Relaxed structures from a DFT study of the etch step (*O)2TiF2 + HCl(g) → (*O)TiClF2 + *OH (HCl breaking the Ti-O back bond; once the site has reacted with 1 HF; Ti in place of the reacting Si atom; the site also has a dative bond to *OH) on α-cristobalite SiO2(101) with 4.9 single silanols per nm²

They can include metastable forms, forms that only their symmetry keeps from distorting, and reference structures, such as a clean host or a free molecule. Many lattices were held, and may come from another functional. Learned potentials proposed many of the starting structures, and made any amorphous part.

A slab (1 Cl, 2 F, 17 H, 63 O, 31 Si and 1 Ti atoms), relaxed in r2SCAN+rVV10 with the first 40 atoms held:
115
Lattice="12.8567 0 0 -2.0524 12.6918 0 0 0 22.5" pbc="T T F"
H 7.08 2.814 6
H 3.353 5.987 6
H -0.375 9.16 6
H 8.755 12.333 6
H 1.73 0.184 6.474
H 10.859 3.357 6.474
H 7.132 6.53 6.474
H 3.405 9.703 6.474
O 5.86 1.102 7.332
O 2.133 4.275 7.332
O 11.262 7.448 7.332
O 7.535 10.621 7.332
Si 6.589 2.542 7.355
Si 2.862 5.715 7.355
Si -0.866 8.888 7.355
Si 8.264 12.061 7.355
Si 2.254 0.295 7.843
O 9.267 0.518 7.774
Si 11.383 3.467 7.843
O 5.539 3.691 7.774
Si 7.656 6.64 7.843
O 1.812 6.864 7.774
Si 3.929 9.813 7.843
O 10.941 10.037 7.774
O 0 2.816 7.898
O 9.129 5.989 7.898
O 5.402 9.162 7.898
O 1.675 12.335 7.898
Si 5.232 0.017 8.345
O 2.383 1.84 8.29
Si 1.505 3.19 8.345
O 11.512 5.013 8.29
Si 10.634 6.363 8.345
O 7.785 8.186 8.29
Si 6.907 9.536 8.345
O 4.058 11.358 8.29
O 7.806 2.577 8.414
O 4.078 5.75 8.414
O 0.351 8.923 8.414
O 9.481 12.096 8.414
Si 10.777 11.235 8.847
Si 9.105 1.718 8.852
O 10.409 2.67 8.869
Si 5.379 4.894 8.852
O 6.678 5.852 8.863
Si 1.649 8.065 8.852
O 2.952 9.025 8.864
O -0.775 12.191 8.863
O 1.539 3.857 9.814
O 10.638 7.038 9.811
O 6.944 10.167 9.826
O 5.285 0.608 9.853
O 8.906 1.095 10.342
O 5.2 4.31 10.343
O 1.456 7.492 10.348
O 10.553 10.641 10.326
H 5.491 11.987 10.762
Si 4.543 0.451 11.285
O 0.148 2.217 11.278
Si 0.898 3.649 11.276
O 9.175 5.453 11.27
Si 9.983 6.852 11.275
Si 6.303 9.991 11.294
O 1.671 11.746 11.277
O 5.407 8.655 11.369
O 3.565 1.718 11.522
O 5.358 11.345 11.478
O -0.128 4.848 11.605
O 8.993 8.079 11.621
Si 9.479 1.415 11.844
Si 11.092 10.858 11.836
Si 5.712 4.552 11.865
Si 1.962 7.709 11.872
O 10.943 0.762 12.027
O -0.319 10.163 12.009
O 9.619 3.004 12.063
O 7.178 3.919 12.085
O 3.426 7.074 12.085
O -1.568 12.435 12.143
O 5.819 6.131 12.192
O 2.089 9.283 12.237
Si 12.488 1.098 12.324
Si 8.721 4.324 12.345
Si 1.192 10.623 12.34
O 2.06 3.689 12.402
O 11.177 6.851 12.364
Si 4.959 7.48 12.412
O 7.446 10.022 12.416
O 5.625 0.455 12.484
Si 3.38 2.807 12.72
Si -0.376 5.983 12.743
O 4.667 3.778 12.829
O 0.913 6.957 12.847
Si 8.782 9.179 12.808
O 8.479 0.735 12.907
O 10.052 10.175 12.854
Ti 4.972 12.494 13.409
O 1.363 11.317 13.803
O -0.209 1.646 13.859
O 8.896 4.855 13.86
O 5.239 7.975 13.925
F 4.97 10.751 13.936
O 3.035 2.067 14.127
H 5.091 8.915 14.114
H 0.695 1.632 14.21
H 9.787 5.037 14.185
O -0.752 5.294 14.167
O 8.634 8.507 14.263
H 3.653 1.404 14.455
H -0.224 4.552 14.475
H 7.821 8.026 14.457
H 1.28 10.758 14.58
H 11.312 0.471 14.931
F 6.662 0.488 14.99
Cl 8.517 12.241 15.443

A slab (1 Cl, 2 F, 17 H, 63 O, 31 Si and 1 Ti atoms), relaxed in r2SCAN+rVV10 with the first 40 atoms held:
115
Lattice="12.8567 0 0 -2.0524 12.6918 0 0 0 22.5" pbc="T T F"
H 7.08 2.814 6
H 3.353 5.987 6
H -0.375 9.16 6
H 8.755 12.333 6
H 1.73 0.184 6.474
H 10.859 3.357 6.474
H 7.132 6.53 6.474
H 3.405 9.703 6.474
O 5.86 1.102 7.332
O 2.133 4.275 7.332
O 11.262 7.448 7.332
O 7.535 10.621 7.332
Si 6.589 2.542 7.355
Si 2.862 5.715 7.355
Si -0.866 8.888 7.355
Si 8.264 12.061 7.355
Si 2.254 0.295 7.843
O 9.267 0.518 7.774
Si 11.383 3.467 7.843
O 5.539 3.691 7.774
Si 7.656 6.64 7.843
O 1.812 6.864 7.774
Si 3.929 9.813 7.843
O 10.941 10.037 7.774
O 0 2.816 7.898
O 9.129 5.989 7.898
O 5.402 9.162 7.898
O 1.675 12.335 7.898
Si 5.232 0.017 8.345
O 2.383 1.84 8.29
Si 1.505 3.19 8.345
O 11.512 5.013 8.29
Si 10.634 6.363 8.345
O 7.785 8.186 8.29
Si 6.907 9.536 8.345
O 4.058 11.358 8.29
O 7.806 2.577 8.414
O 4.078 5.75 8.414
O 0.351 8.923 8.414
O 9.481 12.096 8.414
Si 10.777 11.236 8.848
Si 9.102 1.718 8.851
O 10.409 2.665 8.871
Si 5.378 4.894 8.854
O 6.68 5.851 8.862
Si 1.646 8.063 8.854
O 2.952 9.022 8.866
O -0.772 12.187 8.865
O 5.284 0.617 9.843
O 1.572 3.85 9.814
O 10.692 7.029 9.81
O 6.916 10.187 9.826
O 1.441 7.474 10.34
O 10.523 10.666 10.333
O 8.902 1.12 10.361
O 5.204 4.322 10.351
H 5.241 11.811 11.015
O 0.203 2.14 11.21
O 9.22 5.431 11.236
Si 4.659 0.409 11.323
Si 0.946 3.576 11.27
Si 10.066 6.807 11.277
O 5.518 8.553 11.34
Si 6.388 9.907 11.322
O 1.872 11.662 11.362
O 3.632 1.614 11.645
O -0.107 4.742 11.625
O 9.091 8.029 11.643
O 5.445 11.204 11.74
Si 9.547 1.452 11.811
O -0.252 10.173 11.845
Si -1.713 10.841 11.818
Si 5.746 4.524 11.868
Si 1.983 7.642 11.859
O 10.981 0.759 12.028
O 7.221 3.888 12.036
O 3.465 7.015 11.985
O 9.68 3.025 12.061
O -1.54 12.405 12.194
Si 12.542 1.086 12.326
Si 8.747 4.33 12.322
O 5.863 6.088 12.26
O 2.108 9.197 12.272
O 5.882 0.462 12.376
O 2.107 3.599 12.394
O 11.248 6.768 12.373
Si 4.974 7.429 12.39
O 7.566 9.932 12.394
Si 1.229 10.553 12.363
Si 3.436 2.763 12.78
O 4.723 3.738 12.839
Si -0.319 5.88 12.764
O 0.981 6.839 12.84
Si 8.895 9.118 12.831
O 10.162 10.118 12.869
O 8.59 0.782 12.998
H 9.161 0.36 13.681
Ti 4.826 12.31 13.65
O -0.149 1.735 13.807
O 8.887 4.86 13.838
O 5.153 7.977 13.903
F 3.851 10.823 13.931
O 1.112 11.121 13.875
H 4.762 8.83 14.133
H 0.704 1.601 14.241
O 3.116 2.12 14.235
H 9.764 5.079 14.179
O -0.691 5.191 14.186
O 8.746 8.459 14.29
H -0.297 4.336 14.393
H 1.901 11.015 14.416
H 7.88 8.135 14.558
H 3.831 1.683 14.709
Cl 6.575 11.418 14.925
F 6.25 0.622 14.958

A slab (1 Cl, 2 F, 17 H, 63 O, 31 Si and 1 Ti atoms), relaxed in r2SCAN+rVV10 with the first 40 atoms held:
115
Lattice="12.8567 0 0 -2.0524 12.6918 0 0 0 22.5" pbc="T T F"
H 7.08 2.814 6
H 3.353 5.987 6
H -0.375 9.16 6
H 8.755 12.333 6
H 1.73 0.184 6.474
H 10.859 3.357 6.474
H 7.132 6.53 6.474
H 3.405 9.703 6.474
O 5.86 1.102 7.332
O 2.133 4.275 7.332
O 11.262 7.448 7.332
O 7.535 10.621 7.332
Si 6.589 2.542 7.355
Si 2.862 5.715 7.355
Si -0.866 8.888 7.355
Si 8.264 12.061 7.355
Si 2.254 0.295 7.843
O 9.267 0.518 7.774
Si 11.383 3.467 7.843
O 5.539 3.691 7.774
Si 7.656 6.64 7.843
O 1.812 6.864 7.774
Si 3.929 9.813 7.843
O 10.941 10.037 7.774
O 0 2.816 7.898
O 9.129 5.989 7.898
O 5.402 9.162 7.898
O 1.675 12.335 7.898
Si 5.232 0.017 8.345
O 2.383 1.84 8.29
Si 1.505 3.19 8.345
O 11.512 5.013 8.29
Si 10.634 6.363 8.345
O 7.785 8.186 8.29
Si 6.907 9.536 8.345
O 4.058 11.358 8.29
O 7.806 2.577 8.414
O 4.078 5.75 8.414
O 0.351 8.923 8.414
O 9.481 12.096 8.414
Si 10.779 11.237 8.849
Si 9.107 1.718 8.853
O 10.408 2.671 8.869
Si 5.377 4.893 8.853
O 6.677 5.853 8.863
Si 1.649 8.063 8.852
O 2.952 9.024 8.865
O -0.772 12.19 8.863
O 1.552 3.892 9.79
O 10.64 7.032 9.814
O 6.943 10.162 9.829
O 5.257 0.609 9.857
O 8.92 1.096 10.347
O 5.199 4.304 10.343
O 1.45 7.48 10.343
O 10.559 10.664 10.338
H 5.511 11.983 10.753
O 0.181 2.195 11.187
Si 0.896 3.646 11.236
Si 4.539 0.454 11.306
O 9.16 5.452 11.269
Si 9.987 6.841 11.278
Si 6.301 9.977 11.293
O 1.7 11.732 11.319
O 5.389 8.655 11.369
O 5.368 11.345 11.472
O 3.554 1.704 11.583
O -0.163 4.817 11.566
O 9.008 8.079 11.623
Si 9.509 1.418 11.845
Si 5.704 4.553 11.866
Si 1.945 7.68 11.873
Si 11.094 10.884 11.851
O 10.981 0.797 12.032
O -0.325 10.175 12.031
O 9.605 3.005 12.078
O 7.168 3.917 12.098
O 3.416 7.056 12.08
O 5.82 6.135 12.18
O 2.067 9.251 12.246
O -1.556 12.453 12.18
Si 12.53 1.143 12.315
O 2.059 3.712 12.35
Si 8.709 4.328 12.351
O 11.173 6.823 12.375
Si 4.944 7.471 12.408
O 7.441 10.007 12.417
Si 1.195 10.607 12.371
O 5.676 0.476 12.465
Si 3.361 2.835 12.747
Si -0.387 5.928 12.731
O 4.66 3.794 12.841
O 0.9 6.906 12.835
Si 8.789 9.178 12.805
O 8.532 0.689 12.907
O 10.036 10.203 12.858
Ti 5 12.469 13.359
O -0.11 1.811 13.783
O 1.388 11.278 13.835
O 8.889 4.867 13.862
O 5.226 7.96 13.923
F 4.972 10.738 13.912
H 0.788 1.76 14.147
O -0.744 5.191 14.135
H 5.064 8.895 14.121
O 2.983 2.145 14.159
H 9.785 5.043 14.182
H -0.38 4.31 14.288
O 8.648 8.516 14.265
H 7.855 8.003 14.454
H 1.261 10.738 14.618
H 3.618 2.135 14.895
F 6.776 0.455 15
H 5.865 1.557 15.956
Cl 5.045 2.361 16.568

A slab (1 Cl, 2 F, 17 H, 63 O, 31 Si and 1 Ti atoms), relaxed in r2SCAN+rVV10 with the first 40 atoms held:
115
Lattice="12.8567 0 0 -2.0524 12.6918 0 0 0 22.5" pbc="T T F"
H 7.08 2.814 6
H 3.353 5.987 6
H -0.375 9.16 6
H 8.755 12.333 6
H 1.73 0.184 6.474
H 10.859 3.357 6.474
H 7.132 6.53 6.474
H 3.405 9.703 6.474
O 5.86 1.102 7.332
O 2.133 4.275 7.332
O 11.262 7.448 7.332
O 7.535 10.621 7.332
Si 6.589 2.542 7.355
Si 2.862 5.715 7.355
Si -0.866 8.888 7.355
Si 8.264 12.061 7.355
Si 2.254 0.295 7.843
O 9.267 0.518 7.774
Si 11.383 3.467 7.843
O 5.539 3.691 7.774
Si 7.656 6.64 7.843
O 1.812 6.864 7.774
Si 3.929 9.813 7.843
O 10.941 10.037 7.774
O 0 2.816 7.898
O 9.129 5.989 7.898
O 5.402 9.162 7.898
O 1.675 12.335 7.898
Si 5.232 0.017 8.345
O 2.383 1.84 8.29
Si 1.505 3.19 8.345
O 11.512 5.013 8.29
Si 10.634 6.363 8.345
O 7.785 8.186 8.29
Si 6.907 9.536 8.345
O 4.058 11.358 8.29
O 7.806 2.577 8.414
O 4.078 5.75 8.414
O 0.351 8.923 8.414
O 9.481 12.096 8.414
Si 5.377 4.894 8.848
Si 10.779 11.238 8.849
Si 9.106 1.717 8.856
O 10.408 2.671 8.868
O 6.678 5.851 8.864
Si 1.649 8.064 8.852
O 2.953 9.023 8.865
O -0.772 12.19 8.863
O 1.554 3.888 9.794
O 10.64 7.03 9.815
O 6.949 10.165 9.826
O 5.263 0.611 9.855
O 5.191 4.307 10.341
O 1.452 7.48 10.342
O 10.559 10.665 10.339
O 8.917 1.099 10.351
H 5.511 11.997 10.758
O 0.184 2.197 11.202
Si 0.903 3.645 11.243
Si 4.548 0.456 11.305
O 9.167 5.452 11.28
Si 9.991 6.844 11.281
Si 6.298 9.99 11.288
O 1.69 11.745 11.316
O 5.393 8.661 11.362
O 5.359 11.348 11.464
O 3.567 1.72 11.562
O -0.15 4.821 11.578
O 9.009 8.079 11.623
Si 9.501 1.413 11.855
Si 5.711 4.566 11.852
Si 1.949 7.688 11.871
Si 11.095 10.883 11.852
O 10.978 0.797 12.031
O -0.322 10.176 12.027
O 9.603 3.003 12.086
O 7.167 3.923 12.097
O 3.42 7.063 12.079
O 5.821 6.142 12.18
O 2.072 9.259 12.237
O -1.557 12.452 12.186
Si 12.525 1.14 12.321
O 2.07 3.709 12.359
Si 8.712 4.326 12.356
O 11.18 6.827 12.375
Si 4.948 7.485 12.403
O 7.44 10.013 12.411
Si 1.197 10.613 12.366
O 5.67 0.486 12.468
Si 3.374 2.831 12.737
Si -0.38 5.936 12.737
O 0.907 6.917 12.838
Si 8.785 9.182 12.802
O 8.53 0.69 12.919
O 4.675 3.804 12.85
O 10.038 10.198 12.858
Ti 4.986 12.482 13.396
O -0.12 1.804 13.793
O 1.388 11.276 13.833
O 8.865 4.862 13.872
O 5.233 7.972 13.918
F 4.965 10.733 13.909
O -0.736 5.207 14.145
H 5.073 8.909 14.113
H 0.767 1.728 14.173
O 3.031 2.135 14.156
H 9.751 5.049 14.209
H -0.37 4.329 14.305
O 8.634 8.518 14.261
H 7.817 8.045 14.456
H 1.316 10.718 14.611
H 3.699 2.113 14.856
H 5.489 3.753 14.868
F 6.737 0.455 14.996
Cl 5.358 3.324 16.074

A slab (1 Cl, 2 F, 17 H, 63 O, 31 Si and 1 Ti atoms), relaxed in r2SCAN+rVV10 with the first 40 atoms held:
115
Lattice="12.8567 0 0 -2.0524 12.6918 0 0 0 22.5" pbc="T T F"
H 7.08 2.814 6
H 3.353 5.987 6
H -0.375 9.16 6
H 8.755 12.333 6
H 1.73 0.184 6.474
H 10.859 3.357 6.474
H 7.132 6.53 6.474
H 3.405 9.703 6.474
O 5.86 1.102 7.332
O 2.133 4.275 7.332
O 11.262 7.448 7.332
O 7.535 10.621 7.332
Si 6.589 2.542 7.355
Si 2.862 5.715 7.355
Si -0.866 8.888 7.355
Si 8.264 12.061 7.355
Si 2.254 0.295 7.843
O 9.267 0.518 7.774
Si 11.383 3.467 7.843
O 5.539 3.691 7.774
Si 7.656 6.64 7.843
O 1.812 6.864 7.774
Si 3.929 9.813 7.843
O 10.941 10.037 7.774
O 0 2.816 7.898
O 9.129 5.989 7.898
O 5.402 9.162 7.898
O 1.675 12.335 7.898
Si 5.232 0.017 8.345
O 2.383 1.84 8.29
Si 1.505 3.19 8.345
O 11.512 5.013 8.29
Si 10.634 6.363 8.345
O 7.785 8.186 8.29
Si 6.907 9.536 8.345
O 4.058 11.358 8.29
O 7.806 2.577 8.414
O 4.078 5.75 8.414
O 0.351 8.923 8.414
O 9.481 12.096 8.414
Si 9.099 1.716 8.848
Si 5.379 4.894 8.847
O 10.408 2.664 8.87
O 6.679 5.851 8.863
Si 1.651 8.067 8.855
O 2.954 9.024 8.863
Si 10.776 11.238 8.853
O -0.774 12.191 8.864
O 5.307 0.61 9.847
O 1.551 3.819 9.835
O 10.654 7.024 9.819
O 6.952 10.17 9.823
O 8.838 1.098 10.326
O 5.191 4.307 10.335
O 10.544 10.683 10.348
O 1.475 7.506 10.359
H 5.445 11.943 10.766
O 1.678 11.731 11.235
Si 4.56 0.427 11.271
O 0.149 2.178 11.311
Si 0.937 3.588 11.306
O 9.22 5.389 11.251
Si 10.01 6.799 11.283
O 5.432 8.628 11.349
Si 6.32 9.97 11.291
O 3.586 1.695 11.512
O 5.364 11.309 11.497
O -0.086 4.794 11.64
O 9.007 8.007 11.647
Si 9.466 1.362 11.81
Si 5.732 4.539 11.844
O 10.921 0.668 11.858
Si 1.982 7.737 11.885
Si 11.082 10.851 11.868
O 7.194 3.884 12.028
O -0.314 10.183 11.987
O 9.643 2.945 12.077
O 3.443 7.093 12.107
O 5.84 6.115 12.184
Si 12.412 1.071 12.329
Si 8.735 4.269 12.318
O 2.096 9.305 12.258
Si 1.193 10.643 12.347
O -1.617 12.413 12.284
O 2.088 3.589 12.445
O 11.201 6.766 12.38
Si 4.988 7.468 12.408
O 7.468 9.981 12.406
O 5.646 0.413 12.464
Si 3.447 2.757 12.738
Si -0.315 5.948 12.749
O 4.702 3.773 12.825
Si 8.787 9.123 12.818
O 8.5 0.696 12.91
O 0.931 6.969 12.851
O 10.069 10.099 12.863
Ti 4.981 12.478 13.424
O 8.861 4.804 13.838
O 1.367 11.245 13.839
O 12.425 1.623 13.864
O 5.307 7.963 13.916
H 12.401 2.571 14.037
F 5.033 10.754 13.984
H 1.039 12.131 14.032
O 3.303 1.95 14.141
H 5.111 8.89 14.129
H 9.737 4.993 14.191
O -0.547 5.158 14.164
O 8.603 8.452 14.271
H 7.744 8.057 14.463
H 4.079 1.932 14.71
H 11.309 0.428 14.95
F 6.641 0.541 14.97
H -0.327 5.619 14.978
Cl 8.515 12.174 15.429

A slab (1 Cl, 2 F, 17 H, 63 O, 31 Si and 1 Ti atoms), relaxed in r2SCAN+rVV10 with the first 40 atoms held:
115
Lattice="12.8567 0 0 -2.0524 12.6918 0 0 0 22.5" pbc="T T F"
H 7.08 2.814 6
H 3.353 5.987 6
H -0.375 9.16 6
H 8.755 12.333 6
H 1.73 0.184 6.474
H 10.859 3.357 6.474
H 7.132 6.53 6.474
H 3.405 9.703 6.474
O 5.86 1.102 7.332
O 2.133 4.275 7.332
O 11.262 7.448 7.332
O 7.535 10.621 7.332
Si 6.589 2.542 7.355
Si 2.862 5.715 7.355
Si -0.866 8.888 7.355
Si 8.264 12.061 7.355
Si 2.254 0.295 7.843
O 9.267 0.518 7.774
Si 11.383 3.467 7.843
O 5.539 3.691 7.774
Si 7.656 6.64 7.843
O 1.812 6.864 7.774
Si 3.929 9.813 7.843
O 10.941 10.037 7.774
O 0 2.816 7.898
O 9.129 5.989 7.898
O 5.402 9.162 7.898
O 1.675 12.335 7.898
Si 5.232 0.017 8.345
O 2.383 1.84 8.29
Si 1.505 3.19 8.345
O 11.512 5.013 8.29
Si 10.634 6.363 8.345
O 7.785 8.186 8.29
Si 6.907 9.536 8.345
O 4.058 11.358 8.29
O 7.806 2.577 8.414
O 4.078 5.75 8.414
O 0.351 8.923 8.414
O 9.481 12.096 8.414
Si 10.778 11.237 8.849
Si 9.105 1.718 8.852
O 10.408 2.669 8.869
Si 5.378 4.893 8.851
O 6.678 5.852 8.862
Si 1.649 8.064 8.853
O 2.952 9.024 8.864
O -0.772 12.19 8.863
O 1.551 3.87 9.805
O 10.637 7.033 9.814
O 6.941 10.165 9.827
O 5.282 0.606 9.854
O 8.906 1.094 10.344
O 5.197 4.306 10.341
O 1.452 7.492 10.349
O 10.553 10.666 10.339
H 5.525 12.005 10.762
O 0.152 2.196 11.213
Si 4.545 0.447 11.288
Si 0.889 3.635 11.253
O 9.148 5.461 11.268
Si 9.978 6.848 11.277
Si 6.291 9.988 11.29
O 1.685 11.736 11.289
O 5.38 8.663 11.364
O 3.562 1.708 11.529
O 5.368 11.359 11.471
O -0.152 4.824 11.576
O 8.999 8.084 11.622
Si 9.479 1.426 11.843
Si 5.695 4.555 11.866
Si 1.94 7.696 11.882
Si 11.08 10.882 11.855
O 10.946 0.789 12.043
O -0.332 10.185 12.029
O 9.601 3.015 12.056
O 7.159 3.922 12.101
O 3.41 7.074 12.097
O 5.804 6.136 12.182
O -1.581 12.452 12.193
Si 12.494 1.135 12.328
Si 8.702 4.333 12.346
O 2.058 9.267 12.261
O 2.042 3.68 12.387
O 11.166 6.824 12.372
Si 4.943 7.483 12.41
O 7.43 10.009 12.414
Si 1.186 10.624 12.357
O 5.635 0.463 12.483
Si 3.362 2.805 12.718
Si -0.391 5.939 12.734
O 4.643 3.786 12.826
O 0.892 6.923 12.84
Si 8.773 9.179 12.809
O 8.495 0.737 12.919
O 10.034 10.186 12.86
Ti 4.974 12.48 13.398
O -0.172 1.79 13.808
O 1.37 11.327 13.815
O 8.888 4.857 13.862
O 5.242 7.976 13.921
F 4.903 10.732 13.898
O 3.011 2.07 14.125
O -0.75 5.209 14.142
H 5.075 8.911 14.116
H 0.721 1.731 14.179
H 9.78 5.059 14.174
H -0.369 4.341 14.312
O 8.62 8.505 14.263
H 3.601 1.374 14.435
H 7.795 8.044 14.456
H 1.291 10.773 14.596
H 9.97 0.337 14.965
F 6.697 0.468 14.989
Cl 8.051 11.821 15.371

A slab (1 Cl, 2 F, 17 H, 63 O, 31 Si and 1 Ti atoms), relaxed in r2SCAN+rVV10 with the first 40 atoms held:
115
Lattice="12.8567 0 0 -2.0524 12.6918 0 0 0 22.5" pbc="T T F"
H 7.08 2.814 6
H 3.353 5.987 6
H -0.375 9.16 6
H 8.755 12.333 6
H 1.73 0.184 6.474
H 10.859 3.357 6.474
H 7.132 6.53 6.474
H 3.405 9.703 6.474
O 5.86 1.102 7.332
O 2.133 4.275 7.332
O 11.262 7.448 7.332
O 7.535 10.621 7.332
Si 6.589 2.542 7.355
Si 2.862 5.715 7.355
Si -0.866 8.888 7.355
Si 8.264 12.061 7.355
Si 2.254 0.295 7.843
O 9.267 0.518 7.774
Si 11.383 3.467 7.843
O 5.539 3.691 7.774
Si 7.656 6.64 7.843
O 1.812 6.864 7.774
Si 3.929 9.813 7.843
O 10.941 10.037 7.774
O 0 2.816 7.898
O 9.129 5.989 7.898
O 5.402 9.162 7.898
O 1.675 12.335 7.898
Si 5.232 0.017 8.345
O 2.383 1.84 8.29
Si 1.505 3.19 8.345
O 11.512 5.013 8.29
Si 10.634 6.363 8.345
O 7.785 8.186 8.29
Si 6.907 9.536 8.345
O 4.058 11.358 8.29
O 7.806 2.577 8.414
O 4.078 5.75 8.414
O 0.351 8.923 8.414
O 9.481 12.096 8.414
Si 9.104 1.718 8.848
Si 5.381 4.898 8.839
Si 1.65 8.066 8.847
Si 10.777 11.24 8.848
O 10.406 2.676 8.864
O 6.685 5.846 8.867
O 2.953 9.019 8.868
O -0.773 12.192 8.865
O 1.543 3.81 9.84
O 10.63 6.982 9.837
O 6.916 10.17 9.826
O 5.303 0.606 9.855
O 8.904 1.133 10.334
O 5.173 4.318 10.326
O 1.432 7.486 10.34
O 10.569 10.664 10.342
O 1.634 11.659 11.119
Si 4.475 0.39 11.215
O 0.038 2.175 11.244
O 5.549 8.415 11.213
O 3.438 1.645 11.345
Si 0.862 3.567 11.279
Si 10.007 6.782 11.313
Si 6.238 9.891 11.271
O 9.235 5.357 11.363
O -0.111 4.803 11.616
O 5.085 10.95 11.648
O 9 7.989 11.655
Si 5.686 4.472 11.847
Si 9.41 1.324 11.856
Si 1.961 7.671 11.858
Si 11.045 10.864 11.872
O 10.877 0.668 12.022
O 7.153 3.826 12.03
O 3.434 7.051 12.03
O -0.358 10.175 12.089
H 5.371 11.784 12.067
O 2.053 9.247 12.246
Si 1.182 10.596 12.239
Si 12.4 1.088 12.347
O 9.55 2.887 12.263
O 5.785 6.009 12.321
Si 4.98 7.41 12.346
O -1.628 12.428 12.252
Si 8.675 4.243 12.386
O 11.213 6.806 12.391
O 7.413 9.941 12.38
O 1.996 3.511 12.451
O 5.332 0.404 12.586
Si 3.362 2.668 12.599
O 4.632 3.639 12.747
O 8.367 0.516 12.796
Si -0.344 5.925 12.764
Si 8.741 9.125 12.796
O 0.949 6.894 12.85
O 10.007 10.133 12.854
H 7.849 0.98 13.471
O 1.423 11.41 13.673
O -0.204 1.68 13.841
O 5.222 8.028 13.833
O 8.835 4.869 13.882
O 3.383 1.751 13.98
H 12.397 2.591 14.03
H 4.909 8.922 14.009
O -0.596 5.156 14.177
O 8.58 8.48 14.269
Ti 5.03 0.177 14.394
H 2.561 1.604 14.466
H 7.707 8.128 14.478
H 0.989 11.087 14.473
H 8.36 4.434 14.597
H 11.404 5.329 14.582
F 4.018 11.47 14.674
Cl 6.463 1.775 15.119
F 3.926 0 15.807

A slab (1 Cl, 2 F, 17 H, 63 O, 31 Si and 1 Ti atoms), relaxed in r2SCAN+rVV10 with the first 40 atoms held:
115
Lattice="12.8567 0 0 -2.0524 12.6918 0 0 0 22.5" pbc="T T F"
H 7.08 2.814 6
H 3.353 5.987 6
H -0.375 9.16 6
H 8.755 12.333 6
H 1.73 0.184 6.474
H 10.859 3.357 6.474
H 7.132 6.53 6.474
H 3.405 9.703 6.474
O 5.86 1.102 7.332
O 2.133 4.275 7.332
O 11.262 7.448 7.332
O 7.535 10.621 7.332
Si 6.589 2.542 7.355
Si 2.862 5.715 7.355
Si -0.866 8.888 7.355
Si 8.264 12.061 7.355
Si 2.254 0.295 7.843
O 9.267 0.518 7.774
Si 11.383 3.467 7.843
O 5.539 3.691 7.774
Si 7.656 6.64 7.843
O 1.812 6.864 7.774
Si 3.929 9.813 7.843
O 10.941 10.037 7.774
O 0 2.816 7.898
O 9.129 5.989 7.898
O 5.402 9.162 7.898
O 1.675 12.335 7.898
Si 5.232 0.017 8.345
O 2.383 1.84 8.29
Si 1.505 3.19 8.345
O 11.512 5.013 8.29
Si 10.634 6.363 8.345
O 7.785 8.186 8.29
Si 6.907 9.536 8.345
O 4.058 11.358 8.29
O 7.806 2.577 8.414
O 4.078 5.75 8.414
O 0.351 8.923 8.414
O 9.481 12.096 8.414
Si 9.102 1.718 8.846
Si 5.383 4.898 8.842
Si 1.649 8.065 8.847
Si 10.777 11.239 8.848
O 10.409 2.671 8.865
O 6.684 5.849 8.865
O 2.951 9.019 8.868
O -0.774 12.193 8.866
O 1.544 3.797 9.847
O 10.649 7.001 9.828
O 6.917 10.168 9.827
O 5.301 0.599 9.857
O 8.878 1.131 10.328
O 5.194 4.322 10.334
O 1.421 7.479 10.335
O 10.566 10.67 10.345
O 1.616 11.663 11.125
Si 4.483 0.38 11.223
O 5.494 8.446 11.204
O 0.081 2.148 11.277
Si 0.879 3.554 11.294
O 9.232 5.344 11.281
Si 10.002 6.769 11.288
Si 6.226 9.901 11.269
O 3.47 1.652 11.369
O -0.119 4.772 11.625
O 8.989 7.972 11.636
O 5.099 10.986 11.646
Si 9.397 1.343 11.841
Si 5.703 4.506 11.858
Si 1.939 7.666 11.855
Si 11.029 10.849 11.88
O 10.854 0.65 11.983
O 3.408 7.039 12.034
O 7.167 3.867 12.067
O -0.371 10.172 12.099
H 5.392 11.813 12.074
O 9.57 2.907 12.214
O 2.041 9.243 12.234
Si 1.171 10.593 12.242
Si 12.365 1.074 12.337
O 5.785 6.051 12.303
Si 4.949 7.431 12.341
O -1.664 12.409 12.295
Si 8.703 4.267 12.374
O 11.188 6.774 12.391
O 7.398 9.912 12.384
O 2.015 3.52 12.466
O 5.345 0.369 12.59
Si 3.391 2.686 12.608
O 8.375 0.557 12.822
O 4.635 3.688 12.757
Si -0.362 5.905 12.763
O 0.913 6.9 12.843
Si 8.727 9.092 12.788
O 9.988 10.109 12.853
H 7.817 1.047 13.447
O 1.421 11.389 13.682
O 12.497 1.809 13.797
O 5.179 8.051 13.827
O 8.811 4.856 13.877
O 3.405 1.717 13.954
H 4.879 8.95 14.002
H 9.677 5.122 14.208
O -0.673 5.184 14.187
H -0.393 4.265 14.274
O 8.588 8.438 14.258
Ti 5.042 0.14 14.397
H 7.748 8.014 14.465
H 0.958 11.086 14.472
H 12.137 1.337 14.554
F 4.012 11.422 14.689
H 2.95 1.971 14.764
Cl 6.446 1.74 15.131
F 3.926 0.018 15.814
